Relaxed structures: Pn-3m Ag2O(100) on P-3m1 SnSe2(0001)

3 cells of Ag2O(100) on 5 of SnSe2(0001), with [011] along [1-100]; the film is strained by −0.7% and −4.4% in the plane and +4.9% along its normal. The learned potential PET-MAD placed the film on the substrate, for up to three pairs of terminations. DFT then relaxed up to 6 Å on each side of the interface, with the rest of the substrate held and the rest of the film rigid, and the same atoms of each slab alone.

The interface (60 Ag, 30 O, 40 Se and 20 Sn atoms), relaxed in r2SCAN+rVV10:
150
Lattice="0 6.6416 0 -9.5863 -3.3208 0 0 0 60.48" pbc="T T F"
Se -7.662 -2.209 6.822
Se -9.579 1.112 6.822
Se -5.744 1.112 6.822
Se -1.91 1.112 6.822
Se -3.827 4.433 6.822
Sn -9.578 -3.318 8.39
Sn -7.661 0.003 8.39
Sn -3.827 0.003 8.39
Sn -5.744 3.324 8.39
Sn -1.909 3.324 8.39
Se -9.581 -1.104 9.963
Se -5.747 -1.104 9.963
Se -7.664 2.217 9.963
Se -3.83 2.217 9.963
Se -1.912 5.537 9.963
Se -7.669 -2.214 12.996
Se -5.752 1.107 12.996
Se -1.917 1.107 12.996
Se -3.834 4.428 12.996
Se 0 4.428 12.996
Sn -7.669 0 14.572
Sn -3.834 0 14.572
Sn 0 0 14.572
Sn -5.752 3.321 14.572
Sn -1.917 3.321 14.572
Se -5.752 -1.107 16.147
Se -7.669 2.214 16.147
Se -3.834 2.214 16.147
Se 0 2.214 16.147
Se -1.917 5.535 16.147
Se -7.669 -2.214 19.217
Se -5.752 1.107 19.217
Se -1.917 1.107 19.217
Se -3.834 4.428 19.217
Se 0 4.428 19.217
Sn -7.669 0 20.792
Sn -3.834 0 20.792
Sn 0 0 20.792
Sn -5.752 3.321 20.792
Sn -1.917 3.321 20.792
Se -5.752 -1.107 22.368
Se -7.669 2.214 22.368
Se -3.834 2.214 22.368
Se 0 2.214 22.368
Se -1.917 5.535 22.368
Se -0.038 4.459 25.332
Se -7.621 -2.214 25.378
Se -5.719 1.135 25.403
Se -1.969 1.17 25.354
Se -3.814 4.48 25.44
Sn -0.035 0.071 26.843
Sn -7.711 0.06 26.868
Sn -3.843 0.023 27.023
Sn -5.726 3.326 27.004
Sn -1.913 3.316 26.975
Se -9.572 -1.069 28.534
Se -7.698 2.204 28.531
Se -5.726 -1.16 28.649
Se -3.809 2.235 28.612
Se -1.847 5.618 28.571
Ag -3.898 4.457 30.266
Ag -0.612 0.343 30.478
Ag -6.673 0.913 30.507
O -8.152 -2.556 31.085
O -1.992 3.879 31.109
O -4.623 0.688 31.155
Ag -8.118 -0.926 32.265
Ag -4.787 2.328 32.344
Ag -1.808 2.272 32.314
Ag -8.087 2.516 32.375
Ag -1.818 5.418 32.419
Ag -4.889 -0.831 32.474
O -1.682 0.561 33.477
O -8.094 0.757 33.472
O -4.923 4.031 33.517
Ag -0.127 3.719 34.708
Ag -0.11 0.336 34.761
Ag -6.516 0.409 34.761
Ag -3.27 0.366 34.78
Ag -6.497 3.707 34.774
Ag -3.318 3.701 34.768
O -4.9 0.057 36.009
O -8.095 3.377 36.009
O -1.704 3.377 36.009
Ag -8.098 -1.603 37.209
Ag -4.897 -1.605 37.206
Ag -8.092 1.716 37.206
Ag -4.903 1.718 37.209
Ag -1.701 1.716 37.206
Ag -1.708 5.039 37.209
O -8.094 0.058 38.409
O -1.703 0.058 38.409
O -4.898 3.379 38.409
Ag -6.492 0.053 39.684
Ag -3.301 0.058 39.691
Ag -0.101 0.053 39.684
Ag -6.497 3.378 39.691
Ag -3.297 3.374 39.684
Ag -0.106 3.378 39.691
O -4.9 0.057 40.969
O -8.095 3.377 40.969
O -1.704 3.377 40.969
Ag -8.098 -1.603 42.169
Ag -4.897 -1.605 42.167
Ag -8.092 1.716 42.167
Ag -4.903 1.718 42.169
Ag -1.701 1.716 42.167
Ag -1.708 5.039 42.169
O -8.094 0.058 43.369
O -1.703 0.058 43.369
O -4.898 3.379 43.369
Ag -6.492 0.053 44.644
Ag -0.101 0.053 44.644
Ag -3.297 3.374 44.644
Ag -3.301 0.058 44.651
Ag -6.497 3.378 44.651
Ag -0.106 3.378 44.651
O -4.9 0.057 45.93
O -8.095 3.377 45.93
O -1.704 3.377 45.93
Ag -8.098 -1.603 47.129
Ag -4.897 -1.605 47.127
Ag -8.092 1.716 47.127
Ag -4.903 1.718 47.129
Ag -1.701 1.716 47.127
Ag -1.708 5.039 47.129
O -8.094 0.058 48.33
O -1.703 0.058 48.33
O -4.898 3.379 48.33
Ag -6.49 0.051 49.622
Ag -3.312 0.05 49.611
Ag -0.099 0.051 49.622
Ag -6.507 3.371 49.611
Ag -3.295 3.372 49.622
Ag -0.116 3.371 49.611
O -4.898 0.051 50.921
O -8.094 3.371 50.921
O -1.703 3.371 50.921
Ag -7.905 -1.506 52.022
Ag -7.91 1.605 52.022
Ag -1.519 1.605 52.022
Ag -4.71 1.815 52.022
Ag -4.714 4.926 52.022
Ag -1.514 5.136 52.022
O -7.639 0.051 53.324
O -1.248 0.05 53.324
O -4.443 3.371 53.324
Ag -3.386 0.047 53.644
Ag -6.581 3.368 53.644
Ag -0.19 3.368 53.644

The strained slab of Pn-3m Ag2O(100) alone (60 Ag and 30 O atoms), relaxed in r2SCAN+rVV10:
90
Lattice="0 6.6416 0 -9.5863 -3.3208 0 0 0 36" pbc="T T F"
Ag -6.618 0.696 6.535
Ag -0.222 0.691 6.543
Ag -3.421 4.013 6.541
O -4.49 0.617 6.869
O -7.679 3.94 6.87
O -1.292 3.932 6.87
Ag -7.905 -1.124 8.157
Ag -4.765 -0.927 8.194
Ag -4.713 2.193 8.158
Ag -7.954 2.397 8.196
Ag -1.568 2.39 8.197
Ag -1.515 5.51 8.157
O -8.096 0.623 9.289
O -1.705 0.615 9.289
O -4.9 3.941 9.289
Ag -6.518 0.36 10.589
Ag -3.294 0.358 10.574
Ag -0.129 0.355 10.591
Ag -6.489 3.683 10.575
Ag -3.323 3.678 10.589
Ag -0.099 3.686 10.574
O -4.903 0.072 11.833
O -8.099 3.392 11.833
O -1.708 3.392 11.833
Ag -8.102 -1.588 13.033
Ag -4.9 -1.59 13.031
Ag -8.096 1.731 13.031
Ag -4.906 1.733 13.033
Ag -1.705 1.731 13.031
Ag -1.711 5.054 13.033
O -8.097 0.073 14.233
O -1.706 0.073 14.233
O -4.902 3.394 14.233
Ag -6.496 0.068 15.508
Ag -3.304 0.073 15.515
Ag -0.105 0.068 15.508
Ag -6.5 3.393 15.515
Ag -3.3 3.389 15.508
Ag -0.109 3.393 15.515
O -4.903 0.072 16.794
O -8.099 3.392 16.794
O -1.708 3.392 16.794
Ag -8.102 -1.588 17.993
Ag -4.9 -1.59 17.991
Ag -8.096 1.731 17.991
Ag -4.906 1.733 17.993
Ag -1.705 1.731 17.991
Ag -1.711 5.054 17.993
O -8.097 0.073 19.194
O -1.706 0.073 19.194
O -4.902 3.394 19.194
Ag -6.496 0.068 20.468
Ag -3.304 0.073 20.475
Ag -0.105 0.068 20.468
Ag -6.5 3.393 20.475
Ag -3.3 3.389 20.468
Ag -0.109 3.393 20.475
O -4.903 0.072 21.754
O -8.099 3.392 21.754
O -1.708 3.392 21.754
Ag -8.102 -1.588 22.954
Ag -4.9 -1.59 22.951
Ag -8.096 1.731 22.951
Ag -4.906 1.733 22.954
Ag -1.705 1.731 22.951
Ag -1.711 5.054 22.954
O -8.097 0.073 24.154
O -1.706 0.073 24.154
O -4.902 3.394 24.154
Ag -6.494 0.066 25.446
Ag -3.315 0.065 25.435
Ag -0.103 0.066 25.446
Ag -6.511 3.386 25.435
Ag -3.298 3.387 25.446
Ag -0.12 3.386 25.435
O -4.902 0.066 26.745
O -8.097 3.386 26.745
O -1.706 3.386 26.745
Ag -7.909 -1.491 27.846
Ag -7.913 1.62 27.846
Ag -1.522 1.62 27.846
Ag -4.713 1.83 27.846
Ag -4.718 4.941 27.846
Ag -1.518 5.151 27.846
O -7.642 0.065 29.148
O -1.251 0.066 29.148
O -4.447 3.386 29.148
Ag -3.389 0.062 29.468
Ag -6.584 3.383 29.468
Ag -0.194 3.383 29.468
